Relaxed structures: Fd-3m YNi2(110) on Pm-3m Ti3AlC(100)

3 cells of YNi2(110) on 6 of Ti3AlC(100), with [1-1-2] along [010]; the film is strained by +1.5% and −4.3% in the plane and +1.6% along its normal. The learned potential PET-MAD placed the film on the substrate, for up to three pairs of terminations. DFT then relaxed up to 6 Å on each side of the interface, with the rest of the substrate held and the rest of the film rigid, and the same atoms of each slab alone.

The interface (18 Al, 18 C, 60 Ni, 54 Ti and 30 Y atoms), relaxed in r2SCAN+rVV10:
180
Lattice="8.326 0 0 0 12.4889 0 0 0 38.4" pbc="T T F"
Ti 2.081 2.083 7.494
Ti 6.244 2.083 7.494
Ti 2.081 6.246 7.494
Ti 6.244 6.246 7.494
Ti 2.081 10.409 7.494
Ti 6.244 10.409 7.494
Al 0.003 0.002 7.577
Al 4.166 0.002 7.577
Al 0.003 4.165 7.577
Al 4.166 4.165 7.577
Al 0.003 8.328 7.577
Al 4.166 8.328 7.577
Ti 2.085 -0.001 9.519
Ti 6.248 -0.001 9.519
Ti 0 2.081 9.517
C 2.082 2.081 9.508
Ti 4.163 2.081 9.517
C 6.245 2.081 9.508
Ti 2.085 4.162 9.519
Ti 6.248 4.162 9.519
Ti 0 6.244 9.517
C 2.082 6.244 9.508
Ti 4.163 6.244 9.517
C 6.245 6.244 9.508
Ti 2.085 8.325 9.519
Ti 6.248 8.325 9.519
Ti 0 10.407 9.517
C 2.082 10.407 9.508
Ti 4.163 10.407 9.517
C 6.245 10.407 9.508
Al 0.001 0.003 11.591
Al 4.164 0.003 11.591
Ti 2.085 2.082 11.584
Ti 6.247 2.082 11.584
Al 0.001 4.166 11.591
Al 4.164 4.166 11.591
Ti 2.085 6.245 11.584
Ti 6.247 6.245 11.584
Al 0.001 8.329 11.591
Al 4.164 8.329 11.591
Ti 2.085 10.408 11.584
Ti 6.247 10.408 11.584
Ti 2.113 0.017 13.609
Ti 6.227 0.015 13.599
Ti 4.161 2.107 13.629
Ti 8.323 2.085 13.634
Ti 2.06 4.153 13.62
Ti 6.247 4.154 13.642
Ti 4.153 6.177 13.625
C 2.085 10.409 13.646
Ti 4.174 10.449 13.582
C 2.081 2.086 13.692
C 6.239 2.088 13.689
C 2.071 6.237 13.683
C 6.237 6.236 13.693
Ti 8.318 6.212 13.685
Ti 2.127 8.318 13.703
Ti 6.201 8.317 13.727
Ti 0.011 10.446 13.715
C 6.259 10.404 13.653
Al 0.021 8.296 15.586
Al 4.197 0.044 15.72
Al 0.018 0.069 15.676
Al 4.154 8.287 15.687
Ti 2.268 10.514 15.693
Ti 6.141 10.556 15.703
Ti 6.25 2.044 15.773
Ti 2.055 2.113 15.778
Al 4.111 4.131 15.774
Al 8.292 4.128 15.79
Ti 2.114 6.118 15.771
Ti 6.111 6.118 15.794
Ti 6.321 8.341 17.351
Ti 0.114 10.476 17.378
Ti 1.989 8.395 17.47
Ti 8.186 6.31 17.696
Ti 4.138 2.056 17.837
C 6.428 10.33 17.826
C 2.241 10.363 17.816
Ti 2.165 12.43 17.824
C 6.221 2.014 17.869
C 2.06 2.051 17.884
Ti 6.179 4.152 17.905
C 1.953 6.278 17.86
C 6.075 6.274 18.035
Ti 4.327 10.255 18.02
Ti 8.319 1.963 18.124
Ti 4.012 6.315 18.118
Ti 6.327 12.389 18.096
Ti 1.858 4.176 18.214
Ni 1.872 7.345 19.486
Ni 5.885 7.644 19.506
Ni 0.265 12.28 19.459
Ni 3.718 3.899 19.574
Ni 7.865 3.942 19.579
Ni 4.428 12.194 19.571
Y 7.598 9.614 20.055
Y 2.311 10.326 20.325
Y 2.523 1.354 20.446
Y 5.712 2.158 20.408
Ni 3.908 7.938 20.601
Ni 5.088 10.087 20.621
Y 5.508 5.34 20.705
Ni 6.613 12.124 20.738
Ni 8.239 1.756 20.779
Ni 1.466 3.799 20.805
Y 8.27 6.416 20.794
Ni 2.823 5.76 20.871
Ni 0.503 12.073 21.907
Ni 3.494 3.703 22.036
Ni 7.589 3.795 22.034
Ni 1.877 7.92 21.956
Ni 6.058 7.978 21.955
Ni 4.567 12.126 21.966
Y 3.899 9.567 23.092
Y 6.833 10.476 23.115
Y 6.744 1.12 23.219
Ni 4.038 1.669 23.222
Y 1.301 2.169 23.225
Y 4.073 6.458 23.225
Ni 8.165 7.942 23.225
Ni 1.198 10.008 23.162
Ni 2.566 12.112 23.186
Ni 5.486 3.74 23.253
Y 1.31 5.287 23.286
Ni 6.823 5.854 23.252
Ni 3.366 3.748 24.515
Ni 7.525 3.766 24.519
Ni 1.933 7.946 24.49
Ni 6.086 7.96 24.495
Ni 0.519 12.071 24.486
Ni 4.698 12.072 24.492
Y 2.614 1.15 25.763
Ni 8.184 1.68 25.762
Y 5.429 2.22 25.763
Ni 1.246 3.765 25.763
Y 5.389 5.313 25.763
Ni 2.633 5.843 25.762
Y 8.204 6.383 25.763
Ni 4.021 7.928 25.763
Y 8.164 9.476 25.763
Ni 5.409 10.006 25.762
Y 2.653 10.546 25.763
Ni 6.797 12.091 25.763
Ni 3.347 3.753 27.025
Ni 7.471 3.778 27.025
Ni 1.921 7.941 27.025
Ni 6.122 7.916 27.025
Ni 0.571 12.079 27.025
Ni 4.696 12.104 27.025
Y 6.756 1.151 28.242
Y 1.287 2.216 28.243
Y 1.206 5.314 28.242
Y 4.062 6.379 28.243
Y 3.981 9.477 28.242
Y 6.838 10.542 28.243
Ni 4.02 1.681 28.382
Ni 5.407 3.764 28.356
Ni 6.795 5.844 28.382
Ni 8.182 7.927 28.356
Ni 1.244 10.007 28.382
Ni 2.631 12.09 28.356
Ni 3.409 3.702 29.633
Ni 7.407 3.828 29.63
Ni 6.184 7.865 29.633
Ni 1.857 7.99 29.63
Ni 0.633 12.028 29.633
Ni 4.632 12.153 29.63
Ni 8.181 1.678 30.509
Ni 2.631 5.841 30.509
Ni 5.406 10.004 30.509
Ni 1.243 3.759 30.591
Ni 4.019 7.922 30.591
Ni 6.794 12.085 30.591
Y 2.435 1.268 30.965
Y 5.609 2.107 30.959
Y 5.21 5.431 30.965
Y 0.059 6.27 30.959
Y 7.986 9.594 30.965
Y 2.834 10.433 30.959

The strained slab of Fd-3m YNi2(110) alone (60 Ni and 30 Y atoms), relaxed in r2SCAN+rVV10:
90
Lattice="8.326 0 0 0 12.4889 0 0 0 25.6" pbc="T T F"
Ni 7.504 3.742 7.131
Ni 3.298 3.773 7.13
Ni 1.953 7.905 7.131
Ni 6.073 7.936 7.13
Ni 0.523 12.1 7.13
Ni 4.727 12.067 7.131
Y 2.504 1.227 7.847
Y 5.524 2.125 7.846
Y 5.278 5.39 7.844
Y 8.298 6.289 7.849
Y 8.052 9.554 7.843
Y 2.746 10.451 7.852
Ni 8.177 1.676 8.326
Ni 1.238 3.758 8.313
Ni 2.626 5.839 8.326
Ni 4.013 7.921 8.313
Ni 5.401 10.002 8.326
Ni 6.789 12.084 8.312
Ni 3.362 3.735 9.444
Ni 7.442 3.779 9.445
Ni 1.891 7.942 9.445
Ni 6.137 7.898 9.444
Ni 0.586 12.061 9.445
Ni 4.667 12.105 9.445
Ni 4.013 1.675 10.648
Ni 6.79 5.838 10.648
Ni 1.239 10.001 10.648
Y 6.734 1.167 10.679
Y 1.292 2.184 10.679
Ni 5.402 3.757 10.671
Y 1.184 5.33 10.679
Y 4.069 6.346 10.678
Ni 8.177 7.92 10.671
Y 3.96 9.492 10.681
Y 6.844 10.51 10.678
Ni 2.626 12.082 10.671
Ni 3.324 3.751 11.954
Ni 7.479 3.762 11.955
Ni 1.929 7.925 11.955
Ni 6.099 7.913 11.954
Ni 0.548 12.077 11.954
Ni 4.704 12.088 11.955
Y 2.606 1.142 13.228
Ni 8.176 1.671 13.227
Y 5.421 2.211 13.228
Ni 1.238 3.756 13.228
Y 5.381 5.305 13.228
Ni 2.626 5.834 13.227
Y 8.196 6.374 13.228
Ni 4.014 7.92 13.228
Y 8.157 9.468 13.228
Ni 5.401 9.997 13.227
Y 2.646 10.537 13.228
Ni 6.789 12.082 13.228
Ni 3.339 3.744 14.49
Ni 7.464 3.769 14.49
Ni 1.913 7.932 14.49
Ni 6.114 7.907 14.49
Ni 0.564 12.07 14.49
Ni 4.689 12.095 14.49
Y 6.749 1.142 15.707
Y 1.279 2.208 15.708
Y 1.198 5.305 15.707
Y 4.055 6.371 15.708
Y 3.974 9.468 15.707
Y 6.83 10.534 15.708
Ni 4.012 1.672 15.847
Ni 5.399 3.755 15.821
Ni 6.787 5.835 15.847
Ni 8.174 7.918 15.821
Ni 1.237 9.998 15.847
Ni 2.623 12.081 15.821
Ni 3.401 3.693 17.098
Ni 7.4 3.819 17.095
Ni 6.176 7.856 17.098
Ni 1.849 7.982 17.095
Ni 0.626 12.019 17.098
Ni 4.625 12.145 17.095
Ni 8.174 1.669 17.974
Ni 2.623 5.832 17.974
Ni 5.399 9.995 17.974
Ni 1.236 3.751 18.056
Ni 4.011 7.913 18.056
Ni 6.786 12.076 18.056
Y 2.428 1.259 18.43
Y 5.601 2.098 18.424
Y 5.203 5.422 18.43
Y 0.051 6.261 18.424
Y 7.978 9.585 18.43
Y 2.826 10.424 18.424

The interface (18 Al, 18 C, 60 Ni, 54 Ti and 30 Y atoms), relaxed in r2SCAN+rVV10:
180
Lattice="8.326 0 0 0 12.4889 0 0 0 38.4" pbc="T T F"
C 2.081 2.08 7.518
C 6.244 2.08 7.518
C 2.081 6.243 7.518
C 6.244 6.243 7.518
C 2.081 10.406 7.518
C 6.244 10.406 7.518
Ti 0 2.081 7.806
Ti 4.162 2.081 7.806
Ti 2.08 4.161 7.805
Ti 6.243 4.161 7.805
Ti 0 6.244 7.806
Ti 4.162 6.244 7.806
Ti 2.08 8.324 7.805
Ti 6.243 8.324 7.805
Ti 0 10.407 7.806
Ti 4.162 10.407 7.806
Ti 2.08 12.487 7.805
Ti 6.243 12.487 7.805
Al 4.162 0.001 9.705
Al 8.325 0.001 9.705
Ti 2.08 2.081 9.735
Ti 6.243 2.081 9.735
Al 4.162 4.164 9.705
Al 8.325 4.164 9.705
Ti 2.08 6.244 9.735
Ti 6.243 6.244 9.735
Al 4.162 8.327 9.705
Al 8.325 8.327 9.705
Ti 2.08 10.407 9.735
Ti 6.243 10.407 9.735
Ti 2.083 -0.001 11.802
Ti 6.246 -0.001 11.802
C 2.078 2.08 11.79
Ti 4.159 2.078 11.801
C 6.241 2.08 11.79
Ti 8.322 2.078 11.801
Ti 2.083 4.162 11.802
Ti 6.246 4.162 11.802
C 2.078 6.243 11.79
Ti 4.159 6.241 11.801
C 6.241 6.243 11.79
Ti 8.322 6.241 11.801
Ti 2.083 8.325 11.802
Ti 6.246 8.325 11.802
C 2.078 10.406 11.79
Ti 4.159 10.404 11.801
C 6.241 10.406 11.79
Ti 8.322 10.404 11.801
Al 4.174 0.003 13.844
Al 8.311 4.159 13.849
Al 0.005 0.009 13.859
Ti 2.084 2.089 13.851
Ti 6.242 2.089 13.889
Al 4.158 4.161 13.859
Ti 2.077 6.251 13.88
Ti 6.22 6.252 13.861
Al 0.001 8.318 13.887
Al 4.152 8.33 13.873
Ti 2.091 10.387 13.888
Ti 6.246 10.397 13.883
Ti 6.255 0.018 15.904
Ti 0.011 2.127 15.941
C 2.095 2.077 15.904
Ti 4.184 2.053 15.937
Ti 2.068 4.153 15.901
Ti 6.2 4.155 15.947
Ti 8.28 6.147 15.925
Ti 4.115 6.229 15.947
C 6.207 6.252 15.922
Ti 0.012 10.452 15.907
Ti 4.171 10.467 15.923
Ti 2.131 12.486 15.882
C 6.258 2.089 16.012
C 2.039 6.238 15.973
Ti 2.099 8.328 16.002
Ti 6.191 8.348 15.959
C 2.096 10.411 15.999
C 6.258 10.431 15.989
Al 0.046 8.255 17.731
Al 0.139 0.074 17.791
Ti 2.163 2.08 17.949
Al 4.125 4.144 17.893
Ti 1.882 6.067 18.035
Ti 6.065 6.258 17.971
Al 4.202 8.44 17.965
Al 4.18 12.46 17.998
Ti 6.339 1.934 18.114
Al 8.213 4.139 18.065
Ti 2.057 10.459 18.107
Ti 6.228 10.652 18.083
Ni 6.411 8.526 18.847
Ni 2.103 8.189 18.924
Ni 0.254 2.06 19.36
Ni 4.344 2.075 19.367
Ni 3.804 6.268 19.371
Ni 7.915 6.31 19.377
Ni 4.1 10.381 19.7
Ni 5.21 0.021 20.411
Y 2.464 0.344 20.506
Y 2.533 3.779 20.516
Y 5.688 4.488 20.469
Ni 8.282 4.174 20.631
Y 7.777 12.037 20.569
Ni 6.629 2.027 20.729
Ni 1.546 6.356 20.709
Y 0.117 8.885 20.659
Y 5.458 7.711 20.961
Ni 2.903 8.39 20.992
Ni 6.021 10.39 21.806
Ni 0.5 2.042 21.867
Ni 4.572 2.06 21.871
Ni 7.676 6.237 21.916
Ni 2.037 10.44 21.899
Ni 3.5 6.16 21.992
Ni 8.208 10.42 23.12
Y 3.994 12.008 23.08
Ni 1.225 12.483 23.14
Y 6.789 0.53 23.24
Ni 2.598 2.077 23.153
Y 6.815 3.621 23.199
Ni 4.076 4.113 23.177
Y 1.325 4.649 23.202
Y 1.344 7.754 23.248
Ni 6.906 8.327 23.226
Ni 5.533 6.165 23.251
Y 4.115 8.929 23.357
Ni 4.729 2.055 24.442
Ni 1.963 10.425 24.434
Ni 6.165 10.42 24.424
Ni 0.567 2.049 24.453
Ni 3.412 6.201 24.477
Ni 7.582 6.233 24.473
Y 2.705 0.514 25.74
Ni 6.849 2.059 25.74
Y 2.666 3.607 25.74
Ni 8.236 4.137 25.739
Y 5.481 4.677 25.74
Ni 1.298 6.222 25.74
Y 5.441 7.77 25.74
Ni 2.685 8.3 25.739
Y 8.256 8.84 25.74
Ni 4.073 10.385 25.74
Y 8.216 11.933 25.74
Ni 5.461 12.463 25.739
Ni 0.623 2.047 27.002
Ni 4.748 2.072 27.002
Ni 3.399 6.21 27.002
Ni 7.524 6.235 27.002
Ni 1.973 10.398 27.002
Ni 6.174 10.373 27.002
Y 6.89 0.51 28.22
Y 6.809 3.608 28.219
Y 1.339 4.673 28.22
Y 1.258 7.771 28.219
Y 4.114 8.836 28.22
Y 4.033 11.934 28.219
Ni 2.683 2.058 28.333
Ni 5.459 6.221 28.333
Ni 8.234 10.384 28.333
Ni 4.072 4.138 28.359
Ni 6.847 8.301 28.359
Ni 1.296 12.464 28.359
Ni 0.685 1.996 29.61
Ni 4.684 2.122 29.607
Ni 3.461 6.159 29.61
Ni 7.46 6.285 29.607
Ni 6.236 10.322 29.61
Ni 1.909 10.448 29.607
Ni 8.233 4.135 30.486
Ni 2.683 8.298 30.486
Ni 5.458 12.461 30.486
Ni 6.846 2.053 30.568
Ni 1.295 6.216 30.568
Ni 4.071 10.379 30.568
Y 2.886 0.401 30.936
Y 2.487 3.725 30.942
Y 5.661 4.564 30.936
Y 5.263 7.888 30.942
Y 0.111 8.727 30.936
Y 8.038 12.051 30.942

The interface (18 Al, 18 C, 60 Ni, 54 Ti and 30 Y atoms), relaxed in r2SCAN+rVV10:
180
Lattice="8.326 0 0 0 12.4889 0 0 0 38.4" pbc="T T F"
Ti 2.081 2.083 7.222
Ti 6.244 2.083 7.222
Ti 2.081 6.246 7.222
Ti 6.244 6.246 7.222
Ti 2.081 10.409 7.222
Ti 6.244 10.409 7.222
Al 0.003 0.002 7.305
Al 4.166 0.002 7.305
Al 0.003 4.165 7.305
Al 4.166 4.165 7.305
Al 0.003 8.328 7.305
Al 4.166 8.328 7.305
Ti 2.085 -0.001 9.247
Ti 6.248 -0.001 9.247
Ti 0 2.081 9.245
C 2.082 2.081 9.236
Ti 4.163 2.081 9.245
C 6.245 2.081 9.236
Ti 2.085 4.162 9.247
Ti 6.248 4.162 9.247
Ti 0 6.244 9.245
C 2.082 6.244 9.236
Ti 4.163 6.244 9.245
C 6.245 6.244 9.236
Ti 2.085 8.325 9.247
Ti 6.248 8.325 9.247
Ti 0 10.407 9.245
C 2.082 10.407 9.236
Ti 4.163 10.407 9.245
C 6.245 10.407 9.236
Al 0.001 0.003 11.319
Al 4.164 0.003 11.319
Ti 2.085 2.082 11.312
Ti 6.247 2.082 11.312
Al 0.001 4.166 11.319
Al 4.164 4.166 11.319
Ti 2.085 6.245 11.312
Ti 6.247 6.245 11.312
Al 0.001 8.329 11.319
Al 4.164 8.329 11.319
Ti 2.085 10.408 11.312
Ti 6.247 10.408 11.312
Ti 2.059 0.005 13.341
Ti 6.301 8.327 13.348
Ti 0.012 10.417 13.316
Ti 6.268 0.003 13.397
C 2.061 2.086 13.412
Ti 4.145 2.074 13.351
C 6.237 2.08 13.382
Ti 8.317 2.113 13.389
Ti 2.074 4.16 13.367
Ti 6.221 4.165 13.363
C 2.086 6.248 13.409
C 6.237 6.245 13.411
Ti 8.321 6.206 13.373
Ti 2.06 8.326 13.441
C 2.1 10.402 13.4
Ti 4.178 10.423 13.432
C 6.255 10.417 13.403
Ti 4.164 6.244 13.485
Al 4.292 8.378 15.341
Al 0.023 0.02 15.414
Al 4.15 0.04 15.409
Ti 6.152 2.114 15.44
Al 4.108 4.094 15.426
Ti 2.098 2.024 15.493
Al 8.269 4.166 15.471
Ti 1.91 6.141 15.508
Ti 6.337 6.279 15.505
Al 0.02 8.309 15.464
Ti 6.417 10.321 15.471
Ti 1.943 10.506 15.464
Ti 4.093 6.255 17.005
Ti 2.286 8.323 17.144
Ti 8.263 2.166 17.332
Ti 4.223 10.536 17.272
Ti 6.322 12.452 17.293
C 6.191 2.043 17.535
C 2.01 2.04 17.618
Ti 2.119 4.172 17.561
Ti 6.009 4.163 17.612
Ti 8.253 6.275 17.607
C 2.183 10.37 17.581
C 6.358 10.351 17.586
C 6.072 6.257 17.696
Ti 4.119 1.93 17.785
Ti 0.1 10.033 17.823
C 2.103 6.293 17.874
Ti 6.052 8.303 17.906
Ti 1.944 12.398 17.913
Ni 7.799 3.974 19.068
Ni 1.319 7.856 19.131
Ni 4.275 12.377 19.095
Ni 6.598 6.03 19.694
Y 3.947 6.489 19.806
Y 3.278 9.707 19.929
Y 6.527 1.566 19.956
Y 1.326 2.305 20.039
Ni 5.085 3.923 20.022
Ni 7.613 8.278 20.001
Y 6.328 10.75 20.026
Ni 0.727 10.284 20.244
Y 1.041 5.566 20.337
Ni 3.835 1.884 20.36
Ni 2.241 12.268 20.361
Ni 5.637 8.172 21.329
Ni 7.18 4.036 21.421
Ni 3.061 3.995 21.482
Ni 1.488 8.154 21.523
Ni 0.179 12.324 21.503
Ni 4.361 12.289 21.504
Y 4.985 5.575 22.61
Ni 3.616 8.148 22.646
Ni 7.851 1.937 22.663
Y 5.149 2.453 22.699
Ni 0.902 3.985 22.714
Ni 2.267 6.096 22.743
Y 7.756 6.636 22.681
Y 7.709 9.726 22.665
Ni 4.994 10.22 22.657
Ni 6.419 12.334 22.692
Y 2.273 1.375 22.803
Y 2.275 10.729 22.751
Ni 5.701 8.148 23.941
Ni 2.974 4.002 23.993
Ni 7.117 4.019 23.966
Ni 1.543 8.156 23.995
Ni 0.16 12.335 23.985
Ni 4.35 12.301 23.994
Y 6.398 1.381 25.254
Ni 3.642 1.91 25.253
Y 0.887 2.45 25.254
Ni 5.03 3.995 25.254
Y 0.847 5.544 25.254
Ni 6.417 6.073 25.253
Y 3.662 6.613 25.254
Ni 7.805 8.159 25.254
Y 3.623 9.707 25.254
Ni 0.867 10.236 25.253
Y 6.437 10.776 25.254
Ni 2.255 12.322 25.254
Ni 2.943 4.001 26.52
Ni 7.123 3.987 26.492
Ni 1.573 8.15 26.492
Ni 5.719 8.164 26.52
Ni 0.168 12.327 26.52
Ni 4.348 12.313 26.492
Y 2.204 1.393 27.774
Ni 7.811 1.907 27.841
Y 5.079 2.432 27.766
Ni 0.875 3.992 27.816
Y 4.979 5.556 27.774
Ni 2.261 6.07 27.841
Y 7.854 6.595 27.766
Ni 3.651 8.155 27.816
Y 7.755 9.719 27.774
Ni 5.036 10.233 27.841
Y 2.304 10.758 27.766
Ni 6.426 12.318 27.816
Ni 7.154 3.97 28.979
Ni 1.604 8.133 28.979
Ni 4.379 12.296 28.979
Ni 2.859 4.064 29.125
Ni 5.635 8.227 29.125
Ni 0.084 12.39 29.125
Ni 3.659 1.904 30.069
Ni 5.002 3.994 30.123
Ni 6.435 6.067 30.069
Ni 7.777 8.157 30.123
Ni 0.884 10.23 30.069
Ni 2.227 12.32 30.123
Y 6.276 1.54 30.602
Y 1.081 2.395 30.557
Y 0.726 5.703 30.602
Y 3.857 6.558 30.557
Y 3.501 9.866 30.602
Y 6.632 10.721 30.557
Ni 7.137 4.005 31.265
Ni 1.587 8.168 31.265
Ni 4.362 12.332 31.265

The strained slab of Fd-3m YNi2(110) alone (60 Ni and 30 Y atoms), relaxed in r2SCAN+rVV10:
90
Lattice="8.326 0 0 0 12.4889 0 0 0 25.6" pbc="T T F"
Ni 7.154 4.015 6.761
Ni 1.605 8.177 6.761
Ni 4.38 12.34 6.761
Y 6.297 1.536 7.512
Y 1.08 2.408 7.455
Y 0.747 5.698 7.513
Y 3.855 6.571 7.457
Y 3.524 9.861 7.514
Y 6.633 10.735 7.454
Ni 5.01 4.003 7.916
Ni 7.786 8.167 7.916
Ni 2.235 12.329 7.916
Ni 3.659 1.917 7.974
Ni 6.434 6.081 7.974
Ni 0.885 10.243 7.974
Ni 2.867 4.071 8.922
Ni 5.643 8.235 8.922
Ni 0.093 12.398 8.921
Ni 7.138 3.987 9.054
Ni 1.588 8.15 9.054
Ni 4.363 12.313 9.054
Ni 7.801 1.928 10.205
Ni 0.871 4.012 10.222
Ni 2.251 6.091 10.206
Ni 3.647 8.175 10.222
Ni 5.026 10.254 10.206
Ni 6.422 12.338 10.221
Y 2.185 1.414 10.259
Y 5.061 2.449 10.296
Y 4.961 5.577 10.26
Y 7.836 6.612 10.297
Y 7.736 9.74 10.259
Y 2.286 10.775 10.297
Ni 2.935 4.013 11.527
Ni 7.122 3.996 11.539
Ni 1.571 8.159 11.539
Ni 5.711 8.177 11.527
Ni 0.16 12.34 11.527
Ni 4.347 12.322 11.539
Y 6.397 1.39 12.808
Ni 3.641 1.919 12.807
Y 0.885 2.46 12.808
Ni 5.029 4.005 12.808
Y 0.846 5.553 12.808
Ni 6.416 6.082 12.807
Y 3.661 6.622 12.808
Ni 7.804 8.168 12.808
Y 3.621 9.716 12.808
Ni 0.866 10.245 12.807
Y 6.436 10.786 12.808
Ni 2.253 12.331 12.808
Ni 7.122 3.996 14.045
Ni 1.572 8.159 14.045
Ni 4.347 12.322 14.045
Ni 2.942 4.01 14.073
Ni 5.717 8.173 14.073
Ni 0.167 12.336 14.073
Y 2.203 1.402 15.328
Y 5.078 2.441 15.319
Y 4.978 5.565 15.328
Y 7.853 6.604 15.319
Y 7.753 9.728 15.328
Y 2.303 10.767 15.319
Ni 7.81 1.917 15.395
Ni 0.874 4.002 15.37
Ni 2.26 6.079 15.395
Ni 3.649 8.164 15.37
Ni 5.035 10.242 15.395
Ni 6.425 12.327 15.37
Ni 7.153 3.979 16.533
Ni 1.603 8.142 16.533
Ni 4.378 12.305 16.533
Ni 2.858 4.073 16.679
Ni 5.633 8.236 16.679
Ni 0.083 12.399 16.679
Ni 3.658 1.913 17.623
Ni 6.433 6.076 17.623
Ni 0.883 10.239 17.623
Ni 5.001 4.003 17.677
Ni 7.776 8.166 17.677
Ni 2.226 12.329 17.677
Y 1.08 2.404 18.111
Y 3.855 6.567 18.111
Y 6.631 10.73 18.111
Y 6.275 1.55 18.155
Y 0.725 5.713 18.155
Y 3.5 9.876 18.155
Ni 7.136 4.015 18.819
Ni 1.586 8.178 18.819
Ni 4.361 12.341 18.819
